Relaxed point defects in Mg4Ta2O9 (P-3c1)

Each is one defect in a periodic cell, named by the atoms that it adds and removes. Nearby atoms may have rearranged, and its site needn't be the most stable one. Unless it was free, the lattice is the bulk crystal's, which may come from another functional.

One interstitial B atom (BMg72O162Ta36, charge +3), relaxed in r2SCAN:
271
Lattice="-15.4669 0 0 -7.7335 -13.3947 0 -7.7335 4.4649 14.0305" pbc="T T T"
Mg -18.129 -10.349 0.091
Mg -12.871 -10.426 0.219
Mg -7.746 -10.423 0.222
Mg -10.321 -5.981 0.221
Mg -5.168 -5.96 0.211
Mg -15.492 -5.935 0.179
Mg -12.926 -1.544 0.184
Mg -7.672 -1.516 0.172
Mg -2.562 -1.502 0.204
O -9.526 -1.654 1.108
O -22.225 -11.983 1.176
O -11.918 -11.987 1.177
O -19.884 -10.481 1.189
O -14.778 -10.518 1.202
O -9.578 -10.492 1.19
O -17.217 -8.821 1.164
O -12.073 -8.811 1.216
O -6.886 -8.808 1.196
O -19.662 -7.513 1.189
O -14.527 -7.511 1.153
O -9.358 -7.523 1.194
O -17.293 -6.044 1.199
O -12.17 -6.038 1.18
O -6.991 -6.037 1.184
O -9.452 -4.367 1.185
O -4.301 -4.352 1.18
O -14.622 -4.35 1.17
O -17.078 -3.056 1.174
O -11.906 -3.053 1.217
O -6.757 -3.055 1.176
O -14.724 -1.571 1.177
O -4.395 -1.582 1.159
O -12.034 0.078 1.189
O -6.88 0.125 1.191
O -1.719 0.119 1.182
O -17.295 -11.847 1.422
Ta -15.483 -8.896 1.923
Ta -20.644 -8.921 2.01
Ta -10.328 -8.946 2.005
Ta -18.049 -4.474 1.991
Ta -12.92 -4.489 1.994
Ta -7.718 -4.483 1.99
Ta -10.385 -0.297 1.972
Ta -15.471 -0.02 1.992
Ta -5.103 -0.043 1.984
Mg -15.291 -12.016 2.623
Mg -20.688 -11.868 2.616
Mg -10.304 -11.911 2.669
B -17.57 -11.293 2.671
Mg -12.887 -7.461 2.666
Mg -18.092 -7.442 2.664
Mg -7.767 -7.447 2.671
Mg -10.312 -3.163 2.667
Mg -15.477 -2.985 2.658
Mg -5.154 -3.002 2.661
O -16.638 -10.506 3.285
O -18.66 -11.83 3.366
O -23.941 -12.112 3.501
O -13.594 -12.114 3.51
O -21.381 -10.216 3.522
O -11.072 -10.239 3.513
O -14.122 -9.061 3.491
O -19.154 -8.916 3.54
O -8.85 -8.934 3.515
O -16.247 -7.775 3.52
O -11.091 -7.661 3.519
O -21.398 -7.631 3.517
O -18.798 -5.763 3.507
O -13.67 -5.795 3.501
O -8.498 -5.754 3.509
O -16.562 -4.471 3.495
O -11.427 -4.528 3.516
O -6.261 -4.467 3.503
O -18.79 -3.186 3.5
O -13.641 -3.198 3.501
O -8.505 -3.169 3.499
O -16.195 -1.294 3.502
O -11.084 -1.272 3.474
O -5.899 -1.3 3.487
O -13.95 0.012 3.492
O -8.875 -0.013 3.458
O -3.663 -0.026 3.489
Mg -23.227 -10.425 4.347
Mg -20.629 -5.94 4.348
Mg -15.495 -5.913 4.335
Mg -18.031 -1.506 4.341
Mg -7.693 -1.536 4.335
Mg -12.882 -10.453 4.367
Mg -10.326 -5.991 4.366
Mg -12.943 -1.5 4.36
Mg -18.158 -10.239 4.668
Ta -20.7 -8.889 5.031
Ta -10.33 -8.946 5.024
Ta -18.057 -4.47 5.013
Ta -12.896 -4.476 5.021
Ta -7.754 -4.484 5.016
Ta -15.474 0.013 5.011
Ta -5.155 -0.018 5.019
Ta -15.414 -8.832 5.091
Ta -10.229 -0.007 5.063
O -11.992 -0.074 5.726
O -24.829 -10.368 5.835
O -14.546 -10.366 5.787
O -12.071 -9.07 5.819
O -22.398 -9.048 5.841
O -19.897 -7.368 5.838
O -9.592 -7.389 5.839
O -22.247 -5.892 5.834
O -17.062 -5.909 5.801
O -11.931 -5.892 5.846
O -19.771 -4.6 5.826
O -14.617 -4.602 5.825
O -9.47 -4.599 5.832
O -17.3 -2.919 5.818
O -12.141 -2.903 5.802
O -7.006 -2.915 5.817
O -19.653 -1.436 5.822
O -14.481 -1.412 5.817
O -9.35 -1.426 5.85
O -17.186 -0.136 5.821
O -6.901 -0.135 5.791
O -4.424 1.539 5.835
O -14.726 1.563 5.825
O -9.576 1.574 5.841
O -19.698 -10.3 5.894
O -17.145 -9.032 5.862
O -14.67 -7.349 5.867
Mg -23.231 -7.435 6.81
Mg -18.066 -7.413 6.817
Mg -12.842 -7.437 6.845
Mg -20.628 -2.985 6.789
Mg -15.474 -2.968 6.782
Mg -10.333 -3.011 6.817
Mg -18.048 1.473 6.799
Mg -12.908 1.502 6.801
Mg -7.719 1.487 6.821
Mg -18.046 -1.499 7.243
Mg -12.906 -1.5 7.247
Mg -23.22 -10.422 7.255
Mg -12.881 -10.425 7.26
Mg -10.315 -5.956 7.257
Mg -20.636 -5.949 7.252
Mg -15.477 -5.921 7.277
Mg -7.716 -1.504 7.264
Mg -18.058 -10.41 7.398
O -26.527 -10.486 8.21
O -21.382 -10.48 8.207
O -16.209 -10.486 8.211
O -24.068 -8.804 8.214
O -18.911 -8.782 8.221
O -13.751 -8.807 8.189
O -21.61 -7.503 8.199
O -16.432 -7.507 8.192
O -11.281 -7.509 8.22
O -23.96 -6.023 8.206
O -18.798 -6.015 8.197
O -13.643 -6.026 8.208
O -21.492 -4.334 8.196
O -16.34 -4.326 8.196
O -11.177 -4.34 8.201
O -13.869 -3.053 8.182
O -19.026 -3.044 8.194
O -8.713 -3.047 8.198
O -21.369 -1.555 8.19
O -16.213 -1.554 8.187
O -11.069 -1.553 8.167
O -18.905 0.123 8.191
O -13.748 0.126 8.174
O -8.604 0.123 8.177
O -16.446 1.42 8.201
O -11.294 1.408 8.198
O -6.129 1.418 8.19
Ta -25.78 -8.939 9.029
Ta -20.647 -8.922 9.018
Ta -15.462 -8.922 9.027
Ta -23.206 -4.469 9.012
Ta -18.057 -4.46 9.018
Ta -12.9 -4.466 9.012
Ta -20.617 -0.004 9.009
Ta -15.465 -0.003 9.005
Ta -10.314 -0.02 9.013
Mg -23.21 -7.443 9.694
Mg -18.052 -7.441 9.695
Mg -12.891 -7.442 9.704
Mg -20.628 -2.983 9.682
Mg -15.48 -2.977 9.677
Mg -10.323 -2.99 9.689
Mg -18.041 1.478 9.692
Mg -12.889 1.484 9.684
Mg -7.733 1.486 9.693
O -27.273 -8.932 10.542
O -22.119 -8.93 10.527
O -16.958 -8.932 10.522
O -25.033 -7.649 10.544
O -19.883 -7.641 10.525
O -14.722 -7.644 10.524
O -22.463 -5.761 10.528
O -17.305 -5.761 10.523
O -12.155 -5.758 10.519
O -24.697 -4.47 10.52
O -19.543 -4.468 10.523
O -14.391 -4.466 10.519
O -22.461 -3.184 10.525
O -17.305 -3.178 10.521
O -12.159 -3.173 10.511
O -19.884 -1.298 10.514
O -14.723 -1.298 10.512
O -9.575 -1.302 10.505
O -22.119 -0.008 10.513
O -16.958 -0.011 10.516
O -11.805 -0.009 10.513
O -19.879 1.282 10.518
O -14.717 1.278 10.509
O -9.569 1.283 10.51
O -17.301 3.171 10.547
O -12.141 3.171 10.521
O -6.988 3.171 10.522
Mg -25.793 -5.953 11.314
Mg -23.211 -1.494 11.339
Mg -20.63 2.962 11.347
Mg -15.455 2.955 11.337
Mg -10.304 2.967 11.35
Mg -20.623 -5.955 11.356
Mg -15.477 -5.96 11.357
Mg -18.049 -1.497 11.352
Mg -12.895 -1.489 11.35
Ta -25.788 -8.94 12.038
Ta -20.594 -8.941 12.018
Ta -15.472 -8.94 12.031
Ta -23.211 -4.468 12.021
Ta -18.042 -4.473 12.027
Ta -12.918 -4.458 12.016
Ta -20.635 -0.022 12.016
Ta -15.468 -0.022 12.016
Ta -10.322 -0.002 12.017
O -29.217 -9.079 12.844
O -18.89 -9.068 12.845
O -21.336 -7.377 12.84
O -16.211 -7.386 12.847
O -13.867 -5.888 12.844
O -26.647 -4.57 12.81
O -16.328 -4.603 12.849
O -23.96 -2.921 12.844
O -18.794 -2.924 12.848
O -13.649 -2.913 12.847
O -21.608 -1.44 12.836
O -16.444 -1.429 12.847
O -11.292 -1.421 12.84
O -18.919 -0.159 12.84
O -24.068 -0.139 12.828
O -13.751 -0.14 12.837
O -21.376 1.533 12.84
O -16.204 1.549 12.82
O -11.058 1.55 12.833
O -13.854 3.04 12.836
O -8.705 3.028 12.838
O -24.091 -9.031 12.927
O -26.537 -7.387 12.872
O -24.184 -5.9 12.859
O -19.016 -5.888 12.852
O -21.507 -4.61 12.867
O -19.012 3.027 12.865
Mg -23.122 -7.428 13.703
Mg -18.039 1.421 13.741
Mg -28.392 -7.448 13.767
Mg -18.039 -7.446 13.795
Mg -25.797 -2.953 13.781
Mg -20.613 -2.984 13.773
Mg -15.48 -2.985 13.799
Mg -23.214 1.476 13.785
Mg -12.879 1.463 13.78

One interstitial Li atom (LiMg32O72Ta16, charge -1, atomic moments summing to 1.6 μB), loosely relaxed in r2SCAN:
121
Lattice="10.3113 0 0 5.1556 8.9298 0 0 0 14.0305" pbc="T T T"
Mg 5.144 2.956 0.024
Mg 10.327 2.987 0.237
Mg 7.745 7.47 0.239
Mg 12.882 7.422 0.27
O 3.421 0.138 1.216
O 8.597 0.139 1.178
O 0.967 1.416 1.174
O 6.093 1.514 1.217
O 3.417 2.914 1.204
O 8.487 2.915 1.185
O 5.992 4.507 1.193
O 11.148 4.585 1.204
O 3.578 5.899 1.221
O 8.678 5.88 1.158
O 5.911 7.367 1.188
O 11.059 7.367 1.191
Ta 7.741 4.469 1.992
Ta 5.157 8.926 2.002
Ta 12.877 4.473 2.102
Ta 10.314 8.915 2.102
Li 5.141 2.965 2.35
Mg 10.306 5.942 2.638
Mg 2.579 1.469 2.652
Mg 7.747 1.499 2.664
Mg 5.148 5.964 2.672
O 6.745 0.015 3.503
O 9.568 1.289 3.505
O 4.42 1.459 3.496
O 1.785 3.085 3.495
O 6.909 3.168 3.499
O 4.219 4.38 3.498
O 9.197 4.43 3.487
O 6.984 5.749 3.498
O 12.104 5.845 3.496
O 4.417 7.641 3.509
O 9.494 7.555 3.49
O 6.64 8.921 3.502
Mg 10.307 2.966 4.357
Mg 7.715 7.438 4.356
Mg 12.897 7.451 4.372
Mg 5.154 2.974 4.638
Ta 12.883 4.467 4.897
Ta 10.308 8.925 4.899
Ta 7.731 4.464 5.007
Ta 5.158 8.926 5.014
O 11.052 1.543 5.838
O 8.685 3.029 5.816
O 11.149 4.322 5.786
O 8.475 6.003 5.825
O 13.652 6.025 5.79
O 6.121 7.493 5.828
O 11.293 7.512 5.804
O 8.571 8.8 5.787
O 13.764 8.809 5.842
O 5.892 1.545 5.871
O 3.547 3.067 5.877
O 6.046 4.342 5.889
Mg 10.338 5.956 6.735
Mg 2.596 1.493 6.753
Mg 7.708 1.477 6.781
Mg 5.13 5.951 6.781
Mg 10.321 2.985 7.215
Mg 12.879 7.429 7.204
Mg 7.742 7.457 7.216
Mg 5.139 2.959 7.313
O 1.712 0.127 8.196
O 6.885 0.115 8.206
O 4.171 1.414 8.224
O 9.339 1.431 8.199
O 1.822 2.906 8.201
O 6.983 2.907 8.221
O 4.306 4.599 8.224
O 9.452 4.594 8.186
O 6.768 5.902 8.198
O 11.912 5.886 8.189
O 4.401 7.378 8.2
O 9.566 7.364 8.188
Ta 10.306 0.003 9.008
Ta 7.737 4.475 9.001
Ta 12.88 4.462 8.996
Ta 10.316 8.913 8.997
Mg 2.577 1.477 9.675
Mg 7.737 1.49 9.681
Mg 10.312 5.95 9.664
Mg 5.148 5.959 9.681
O 8.819 0.002 10.526
O 0.745 1.29 10.522
O 5.906 1.278 10.508
O 3.314 3.17 10.508
O 8.488 3.18 10.514
O 6.246 4.475 10.509
O 11.397 4.466 10.521
O 8.48 5.759 10.519
O 13.623 5.758 10.516
O 5.897 7.638 10.525
O 11.057 7.629 10.523
O 8.822 8.913 10.514
Mg 5.157 2.972 11.276
Mg 10.312 2.974 11.362
Mg 7.727 7.444 11.363
Mg 12.892 7.442 11.37
Ta 10.309 0.004 12.035
Ta 7.741 4.472 12.02
Ta 12.885 4.466 12.03
Ta 10.311 8.913 12.027
O 4.386 1.553 12.79
O 9.56 1.558 12.845
O 6.771 3.023 12.798
O 11.927 3.037 12.847
O 4.316 4.348 12.798
O 9.454 4.339 12.84
O 12.148 6.018 12.844
O 9.335 7.496 12.841
O 6.875 8.803 12.845
O 12.024 8.801 12.85
O 6.977 6.007 12.852
O 14.494 7.511 12.851
Mg 2.598 1.491 13.84
Mg 7.718 1.485 13.824
Mg 5.136 5.951 13.827
Mg 10.33 5.955 13.825

One interstitial Li atom (LiMg72O162Ta36, charge +1), relaxed in r2SCAN:
271
Lattice="-15.4669 0 0 -7.7335 -13.3947 0 -7.7335 4.4649 14.0305" pbc="T T T"
Mg -18.041 -10.418 -0.001
Mg -12.884 -10.417 0.228
Mg -7.739 -10.429 0.22
Mg -10.312 -5.953 0.228
Mg -15.473 -5.944 0.222
Mg -5.159 -5.948 0.228
Mg -12.891 -1.493 0.229
Mg -7.722 -1.487 0.221
Mg -2.578 -1.488 0.234
O -22.209 -11.962 1.2
O -11.921 -11.971 1.19
O -17.134 -11.892 1.213
O -19.774 -10.469 1.217
O -14.727 -10.48 1.197
O -9.565 -10.483 1.187
O -17.226 -8.893 1.215
O -12.036 -8.797 1.193
O -6.869 -8.814 1.176
O -19.653 -7.513 1.198
O -14.513 -7.506 1.178
O -9.337 -7.509 1.187
O -17.301 -6.04 1.2
O -12.147 -6.02 1.187
O -6.987 -6.024 1.193
O -14.608 -4.335 1.188
O -9.451 -4.33 1.187
O -4.295 -4.338 1.19
O -17.074 -3.049 1.188
O -11.912 -3.038 1.193
O -6.762 -3.041 1.188
O -14.718 -1.551 1.19
O -9.556 -1.54 1.177
O -4.415 -1.549 1.188
O -12.024 0.134 1.199
O -6.892 0.142 1.199
O -1.712 0.133 1.187
Ta -20.64 -8.926 1.999
Ta -15.46 -8.92 2
Ta -10.312 -8.931 2.002
Ta -18.044 -4.469 2.005
Ta -12.89 -4.465 2.002
Ta -7.733 -4.464 2.002
Ta -15.463 0.003 2.004
Ta -10.305 -0.012 1.999
Ta -5.16 0.002 2.004
Li -18.074 -10.41 2.352
Mg -20.623 -11.918 2.692
Mg -15.458 -11.9 2.693
Mg -10.311 -11.908 2.672
Mg -18.055 -7.435 2.694
Mg -12.885 -7.443 2.674
Mg -7.737 -7.436 2.674
Mg -15.469 -2.976 2.673
Mg -10.315 -2.98 2.674
Mg -5.154 -2.975 2.673
O -23.942 -12.102 3.509
O -13.637 -12.099 3.515
O -18.747 -12.011 3.506
O -21.362 -10.22 3.509
O -16.31 -10.229 3.508
O -11.054 -10.221 3.509
O -19.074 -9.015 3.506
O -14.002 -8.957 3.497
O -8.816 -8.927 3.508
O -21.331 -7.647 3.495
O -16.215 -7.644 3.51
O -11.057 -7.64 3.509
O -18.793 -5.759 3.515
O -13.635 -5.761 3.509
O -8.478 -5.756 3.51
O -16.554 -4.469 3.51
O -11.399 -4.464 3.51
O -6.243 -4.463 3.51
O -18.788 -3.178 3.509
O -13.636 -3.176 3.509
O -8.483 -3.171 3.509
O -16.209 -1.287 3.509
O -11.068 -1.255 3.497
O -5.904 -1.289 3.51
O -13.971 -0.001 3.514
O -8.824 0.005 3.509
O -3.67 0.001 3.509
Mg -23.205 -10.421 4.347
Mg -10.311 -5.953 4.345
Mg -15.467 -5.948 4.347
Mg -18.045 -1.488 4.345
Mg -7.728 -1.491 4.347
Mg -12.883 -10.425 4.352
Mg -20.62 -5.945 4.353
Mg -12.898 -1.491 4.352
Mg -18.041 -10.419 4.635
Ta -20.625 -8.939 5.022
Ta -15.469 -8.923 5.022
Ta -10.311 -8.93 5.017
Ta -18.042 -4.464 5.021
Ta -12.89 -4.465 5.017
Ta -7.733 -4.464 5.017
Ta -15.468 0.001 5.02
Ta -10.304 -0.001 5.021
Ta -5.156 -0.002 5.021
O -24.804 -10.352 5.83
O -14.508 -10.356 5.822
O -22.333 -9.057 5.829
O -12.034 -9.06 5.826
O -19.866 -7.388 5.819
O -14.72 -7.383 5.829
O -9.563 -7.377 5.829
O -22.226 -5.892 5.826
O -17.072 -5.893 5.832
O -11.919 -5.889 5.829
O -19.762 -4.597 5.834
O -14.608 -4.597 5.831
O -9.452 -4.593 5.83
O -17.297 -2.912 5.832
O -12.14 -2.908 5.826
O -6.988 -2.911 5.83
O -19.651 -1.424 5.832
O -14.494 -1.421 5.833
O -9.345 -1.419 5.829
O -17.185 -0.129 5.832
O -12.025 -0.117 5.821
O -6.878 -0.128 5.833
O -14.716 1.556 5.832
O -4.411 1.553 5.833
O -19.657 -10.338 5.892
O -17.166 -9.062 5.893
O -9.574 1.538 5.893
Mg -23.201 -7.439 6.792
Mg -18.045 -7.435 6.815
Mg -12.885 -7.441 6.793
Mg -20.621 -2.976 6.793
Mg -15.468 -2.976 6.792
Mg -10.312 -2.98 6.792
Mg -18.044 1.487 6.792
Mg -12.895 1.483 6.816
Mg -7.726 1.485 6.816
Mg -23.202 -10.423 7.247
Mg -12.887 -10.419 7.245
Mg -20.622 -5.951 7.245
Mg -10.311 -5.953 7.235
Mg -15.47 -5.949 7.247
Mg -18.045 -1.488 7.245
Mg -12.891 -1.49 7.245
Mg -7.728 -1.488 7.247
Mg -18.044 -10.419 7.363
O -26.522 -10.486 8.197
O -21.374 -10.483 8.213
O -16.205 -10.488 8.231
O -24.056 -8.803 8.194
O -18.904 -8.79 8.23
O -13.748 -8.801 8.2
O -21.594 -7.506 8.199
O -16.435 -7.502 8.214
O -11.281 -7.506 8.196
O -23.948 -6.017 8.195
O -18.794 -6.017 8.205
O -13.639 -6.02 8.195
O -21.48 -4.331 8.197
O -16.328 -4.335 8.203
O -11.171 -4.337 8.195
O -19.016 -3.041 8.203
O -13.864 -3.042 8.197
O -8.705 -3.038 8.195
O -21.368 -1.552 8.203
O -16.214 -1.553 8.202
O -11.059 -1.554 8.199
O -18.904 0.129 8.202
O -13.748 0.126 8.205
O -8.591 0.124 8.213
O -16.438 1.421 8.203
O -11.291 1.418 8.231
O -6.124 1.425 8.205
Ta -25.776 -8.931 9.004
Ta -20.634 -8.928 9.028
Ta -15.459 -8.921 9.028
Ta -23.2 -4.464 9.004
Ta -18.046 -4.463 9.019
Ta -12.89 -4.466 9.004
Ta -20.62 0 9.019
Ta -15.468 -0.002 9.019
Ta -10.307 -0.011 9.028
Mg -23.196 -7.439 9.683
Mg -18.047 -7.441 9.702
Mg -12.888 -7.446 9.683
Mg -20.621 -2.975 9.687
Mg -15.469 -2.976 9.688
Mg -10.315 -2.976 9.683
Mg -18.044 1.486 9.687
Mg -12.888 1.485 9.702
Mg -7.731 1.49 9.703
O -27.267 -8.938 10.513
O -22.115 -8.925 10.53
O -16.955 -8.929 10.535
O -25.028 -7.645 10.506
O -19.881 -7.637 10.534
O -14.715 -7.64 10.531
O -22.449 -5.751 10.512
O -17.301 -5.756 10.528
O -12.151 -5.757 10.507
O -24.688 -4.458 10.506
O -19.535 -4.463 10.527
O -14.382 -4.469 10.525
O -22.457 -3.17 10.524
O -17.299 -3.174 10.527
O -12.151 -3.172 10.513
O -19.878 -1.291 10.527
O -14.723 -1.292 10.528
O -9.57 -1.296 10.53
O -22.113 0.001 10.528
O -16.957 0.001 10.526
O -11.802 -0.005 10.535
O -19.875 1.29 10.528
O -14.721 1.29 10.528
O -9.566 1.288 10.535
O -17.295 3.173 10.524
O -12.145 3.175 10.534
O -6.984 3.176 10.535
Mg -25.778 -5.953 11.271
Mg -20.621 -5.951 11.362
Mg -15.471 -5.958 11.361
Mg -23.203 -1.483 11.361
Mg -18.045 -1.488 11.362
Mg -12.891 -1.488 11.362
Mg -20.621 2.974 11.363
Mg -15.461 2.976 11.361
Mg -10.311 2.977 11.369
Ta -25.776 -8.943 12.016
Ta -20.617 -8.926 12.04
Ta -15.466 -8.936 12.04
Ta -23.189 -4.456 12.016
Ta -18.043 -4.464 12.034
Ta -12.901 -4.46 12.017
Ta -20.623 -0.002 12.034
Ta -15.468 0.002 12.034
Ta -10.317 0.003 12.04
O -26.546 -7.378 12.801
O -24.16 -5.907 12.8
O -26.627 -4.576 12.801
O -16.322 -4.598 12.847
O -21.599 -1.426 12.847
O -16.213 1.558 12.848
O -29.213 -9.062 12.856
O -18.901 -9.059 12.854
O -24.068 -9.047 12.858
O -21.368 -7.374 12.855
O -16.208 -7.377 12.851
O -19.016 -5.887 12.851
O -13.845 -5.887 12.859
O -21.484 -4.595 12.851
O -23.954 -2.926 12.859
O -18.789 -2.912 12.85
O -13.635 -2.914 12.851
O -16.439 -1.421 12.85
O -11.286 -1.424 12.856
O -24.063 -0.135 12.852
O -18.905 -0.132 12.851
O -13.75 -0.13 12.851
O -21.368 1.552 12.851
O -11.06 1.555 12.855
O -19.015 3.044 12.851
O -13.863 3.046 12.851
O -8.705 3.039 12.855
Mg -28.355 -7.45 13.806
Mg -23.193 -7.438 13.806
Mg -18.044 -7.441 13.807
Mg -25.786 -2.973 13.807
Mg -20.619 -2.974 13.8
Mg -15.473 -2.974 13.799
Mg -23.2 1.487 13.807
Mg -18.044 1.483 13.8
Mg -12.89 1.489 13.807

One interstitial Cu atom (CuMg32O72Ta16, charge +3, atomic moments summing to 1.9 μB), loosely relaxed in r2SCAN:
121
Lattice="10.3113 0 0 5.1556 8.9298 0 0 0 14.0305" pbc="T T T"
Mg 10.329 2.947 0.187
Mg 7.719 7.435 0.186
Mg 12.909 7.451 0.186
O 3.448 0.121 1.194
O 8.578 0.142 1.195
O 1.009 1.423 1.196
O 8.487 2.903 1.195
O 11.159 4.585 1.176
O 3.557 5.876 1.194
O 8.721 5.896 1.174
O 5.903 7.336 1.196
O 11.076 7.35 1.176
O 6.03 1.54 1.277
O 3.493 2.928 1.274
O 5.966 4.428 1.277
Ta 7.826 4.48 1.99
Ta 12.835 4.516 1.989
Ta 10.298 8.834 1.991
Ta 5.163 8.92 1.99
Cu 5.165 2.965 2.39
Mg 7.771 1.438 2.678
Mg 2.535 1.472 2.68
Mg 10.32 5.942 2.684
Mg 5.182 5.989 2.677
O 9.579 1.277 3.496
O 4.437 1.452 3.481
O 6.84 3.096 3.482
O 1.854 3.196 3.507
O 4.212 4.352 3.479
O 9.197 4.405 3.476
O 7.016 5.719 3.506
O 12.211 5.741 3.476
O 4.42 7.636 3.496
O 9.55 7.682 3.476
O 6.648 8.916 3.496
O 11.775 8.915 3.508
Mg 10.299 2.933 4.362
Mg 12.937 7.431 4.362
Mg 7.723 7.465 4.363
Mg 5.162 2.967 4.78
Ta 5.163 8.921 5.025
Ta 12.848 4.422 5.056
Ta 7.734 4.515 5.055
Ta 10.372 8.896 5.056
O 11.062 1.556 5.816
O 8.683 3.038 5.777
O 11.15 4.341 5.826
O 8.513 6.025 5.825
O 13.652 5.98 5.78
O 6.148 7.493 5.815
O 11.292 7.466 5.826
O 8.621 8.813 5.78
O 13.747 8.781 5.815
O 5.906 1.511 5.911
O 3.53 3.051 5.909
O 6.052 4.339 5.911
Mg 2.574 1.465 6.826
Mg 7.759 1.476 6.826
Mg 5.156 5.962 6.826
Mg 10.318 5.944 6.854
Mg 10.315 2.957 7.275
Mg 7.734 7.441 7.276
Mg 12.907 7.433 7.276
Mg 5.164 2.968 7.458
O 1.722 0.122 8.19
O 6.879 0.109 8.197
O 4.178 1.403 8.227
O 9.348 1.411 8.188
O 1.83 2.91 8.197
O 7.013 2.896 8.227
O 4.301 4.605 8.227
O 9.465 4.585 8.193
O 6.78 5.883 8.198
O 11.922 5.886 8.195
O 4.42 7.37 8.189
O 9.568 7.362 8.195
Ta 7.753 4.468 9.02
Ta 12.88 4.459 9.018
Ta 5.162 8.921 9.011
Ta 10.324 8.905 9.019
Mg 2.584 1.47 9.695
Mg 7.75 1.483 9.696
Mg 5.156 5.95 9.695
Mg 10.319 5.945 9.708
O 0.756 1.28 10.522
O 5.915 1.27 10.513
O 3.316 3.165 10.514
O 8.497 3.17 10.521
O 6.258 4.468 10.514
O 11.404 4.459 10.537
O 8.49 5.749 10.536
O 3.321 5.753 10.521
O 5.906 7.628 10.522
O 11.065 7.626 10.537
O 8.829 8.91 10.522
O 13.985 8.926 10.522
Mg 5.163 2.967 11.227
Mg 10.321 2.962 11.343
Mg 7.736 7.436 11.342
Mg 12.904 7.437 11.342
Ta 2.582 4.469 12.014
Ta 7.754 4.453 12.012
Ta 5.166 8.923 12.009
Ta 10.311 8.911 12.014
O 4.376 1.543 12.804
O 9.602 1.552 12.847
O 6.795 2.997 12.805
O 4.324 4.364 12.804
O 14.483 7.52 12.846
O 6.874 8.763 12.849
O 11.967 3.048 12.896
O 9.462 4.316 12.852
O 6.987 5.966 12.894
O 12.158 6.016 12.853
O 9.339 7.501 12.853
O 12.005 8.818 12.896
Mg 10.319 5.943 13.729
Mg 2.571 1.439 13.758
Mg 7.79 1.485 13.752
Mg 5.135 5.983 13.751
Mg 5.166 2.969 13.936

One interstitial Cu atom (CuMg32O72Ta16, charge -1, atomic moments summing to 1.6 μB), loosely relaxed in r2SCAN:
121
Lattice="10.3113 0 0 5.1556 8.9298 0 0 0 14.0305" pbc="T T T"
Mg 10.329 2.99 0.24
Mg 7.748 7.466 0.238
Mg 12.88 7.422 0.267
O 3.329 2.916 1.148
O 6.035 4.582 1.141
O 3.42 0.142 1.212
O 8.602 0.129 1.174
O 0.957 1.414 1.171
O 6.144 1.438 1.159
O 8.485 2.915 1.185
O 11.142 4.592 1.21
O 3.582 5.896 1.217
O 8.694 5.885 1.168
O 5.916 7.372 1.183
O 11.06 7.356 1.199
Ta 7.753 4.475 2.001
Ta 5.156 8.922 2
Ta 12.867 4.485 2.098
Ta 10.309 8.896 2.097
Cu 5.128 2.899 2.281
Mg 2.549 1.463 2.643
Mg 10.305 5.94 2.647
Mg 7.762 1.485 2.656
Mg 5.155 5.977 2.665
O 6.727 0.032 3.513
O 9.577 1.293 3.503
O 1.8 3.093 3.501
O 6.975 3.152 3.54
O 4.204 4.446 3.547
O 9.215 4.443 3.497
O 6.983 5.739 3.503
O 12.098 5.847 3.505
O 9.503 7.548 3.502
O 14.718 7.643 3.507
O 6.639 8.908 3.503
O 4.346 1.395 3.559
Mg 10.314 2.968 4.361
Mg 7.718 7.431 4.364
Mg 12.892 7.457 4.378
Mg 5.15 2.98 4.658
Ta 12.878 4.477 4.927
Ta 10.3 8.916 4.937
Ta 7.742 4.459 5.021
Ta 5.159 8.926 5.014
O 11.054 1.542 5.838
O 8.697 3.028 5.834
O 11.141 4.324 5.795
O 8.479 6.007 5.831
O 13.646 6.036 5.81
O 6.117 7.491 5.829
O 11.293 7.501 5.814
O 8.564 8.79 5.814
O 13.762 8.812 5.839
O 5.888 1.545 5.879
O 3.546 3.075 5.89
O 6.051 4.34 5.899
Mg 10.335 5.954 6.743
Mg 2.595 1.494 6.756
Mg 7.71 1.476 6.783
Mg 5.13 5.952 6.781
Mg 10.321 2.985 7.218
Mg 12.88 7.428 7.208
Mg 7.742 7.456 7.222
Mg 5.139 2.961 7.321
O 1.711 0.128 8.2
O 6.885 0.114 8.207
O 4.171 1.416 8.23
O 9.338 1.43 8.2
O 1.821 2.907 8.202
O 6.984 2.908 8.224
O 4.306 4.6 8.228
O 9.453 4.595 8.19
O 6.769 5.904 8.2
O 11.911 5.886 8.195
O 4.402 7.38 8.203
O 9.565 7.362 8.196
Ta 10.306 0.004 9.009
Ta 7.737 4.476 9.002
Ta 12.88 4.462 8.999
Ta 10.317 8.913 9
Mg 2.576 1.475 9.676
Mg 7.74 1.491 9.68
Mg 5.147 5.962 9.68
Mg 10.312 5.951 9.665
O 8.819 0.005 10.526
O 0.745 1.292 10.521
O 5.91 1.278 10.503
O 3.312 3.169 10.503
O 8.49 3.183 10.514
O 6.247 4.48 10.504
O 11.394 4.467 10.521
O 8.482 5.761 10.519
O 13.621 5.762 10.515
O 5.897 7.639 10.524
O 11.057 7.628 10.521
O 8.821 8.913 10.513
Mg 5.158 2.973 11.246
Mg 10.312 2.974 11.362
Mg 7.728 7.446 11.361
Mg 12.892 7.445 11.367
Ta 10.31 0.004 12.03
Ta 7.746 4.478 12.016
Ta 12.88 4.469 12.02
Ta 10.313 8.91 12.02
O 4.382 1.553 12.774
O 9.564 1.56 12.842
O 6.777 3.021 12.781
O 11.921 3.039 12.836
O 9.454 4.343 12.844
O 4.318 4.359 12.78
O 6.984 6.017 12.842
O 12.147 6.016 12.846
O 9.339 7.498 12.843
O 14.492 7.514 12.847
O 6.875 8.8 12.841
O 12.028 8.795 12.837
Mg 2.587 1.485 13.823
Mg 7.731 1.48 13.807
Mg 5.137 5.965 13.815
Mg 10.331 5.955 13.831
Mg 5.146 2.969 13.986
